Relaxed crystal structures

LaRuAl4Ge2 (P4/mmm), relaxed in r2SCAN+rVV10:
{"group": "P4/mmm", "cell": {"a": 4.222, "c": 8.383}, "sites": [["La", "1a", 0, 0, 0], ["Ru", "1b", 0, 0, 0.5], ["Al", "4i", 0, 0.5, 0.3404], ["Ge", "2h", 0.5, 0.5, 0.1465]]}

LaAl5 (P6/mmm), relaxed in r2SCAN+rVV10:
{"group": "P6/mmm", "cell": {"a": 5.639, "c": 4.327}, "sites": [["La", "1a", 0, 0, 0], ["Al", "2c", "1/3", "2/3", 0], ["Al", "3g", 0.5, 0, 0.5]]}

Ru6Al5Ge (Cmmm), relaxed in r2SCAN+rVV10:
{"group": "Cmmm", "cell": {"a": 4.209, "b": 12.627, "c": 5.949}, "sites": [["Ru", "4k", 0, 0, 0.2555], ["Ru", "8n", 0, 0.3353, 0.2505], ["Al", "2b", 0.5, 0, 0], ["Al", "4i", 0, 0.1664, 0], ["Al", "4j", 0, 0.171, 0.5], ["Ge", "2c", 0.5, 0, 0.5]]}

La2Al17 (R-3m), relaxed in r2SCAN+rVV10:
{"group": "R-3m", "cell": {"a": 9.41, "c": 13.583}, "sites": [["La", "6c", 0, 0, 0.3401], ["Al", "6c", 0, 0, 0.0977], ["Al", "9d", 0.5, 0, 0.5], ["Al", "18f", 0.2922, 0, 0], ["Al", "18h", 0.1655, 0.8345, 0.4863]]}

La2Al17 (R-3m), relaxed in PBEsol:
{"group": "R-3m", "cell": {"a": 9.418, "c": 13.584}, "sites": [["La", "6c", 0, 0, 0.3394], ["Al", "6c", 0, 0, 0.0981], ["Al", "9d", 0.5, 0, 0.5], ["Al", "18f", 0.2948, 0, 0], ["Al", "18h", 0.1649, 0.8351, 0.4858]]}

La3Ru2Ge4 (C2/m), relaxed in r2SCAN+rVV10:
{"group": "C2/m", "cell": {"a": 11.404, "b": 4.364, "c": 8.442, "beta": 108.57}, "sites": [["La", "2a", 0, 0, 0], ["La", "4i", 0.3852, 0, 0.3066], ["Ru", "4i", 0.3059, 0, 0.6376], ["Ge", "4i", 0.1099, 0, 0.398], ["Ge", "4i", 0.2876, 0, 0.9189]]}

La4Ru (I41/amd), relaxed in r2SCAN+rVV10:
{"group": "I4_1/amd", "origin": 2, "cell": {"a": 8.82, "c": 8.67}, "sites": [["La", "16h", 0, 0.0418, 0.2106], ["Ru", "4a", 0, 0.75, 0.125]]}

La4Ru (Pnma), relaxed in r2SCAN+rVV10:
{"group": "Pnma", "cell": {"a": 12.777, "b": 3.961, "c": 12.503}, "sites": [["La", "4c", 0.2602, 0.25, 0.8071], ["La", "4c", 0.1164, 0.25, 0.5381], ["La", "4c", 0.3867, 0.25, 0.5475], ["La", "4c", -0.0053, 0.25, 0.2304], ["Ru", "4c", 0.2814, 0.25, 0.152]]}

La4Ru (I41/amd), relaxed in PBEsol:
{"group": "I4_1/amd", "origin": 2, "cell": {"a": 8.721, "c": 8.498}, "sites": [["La", "16h", 0, 0.0443, 0.2098], ["Ru", "4a", 0, 0.75, 0.125]]}
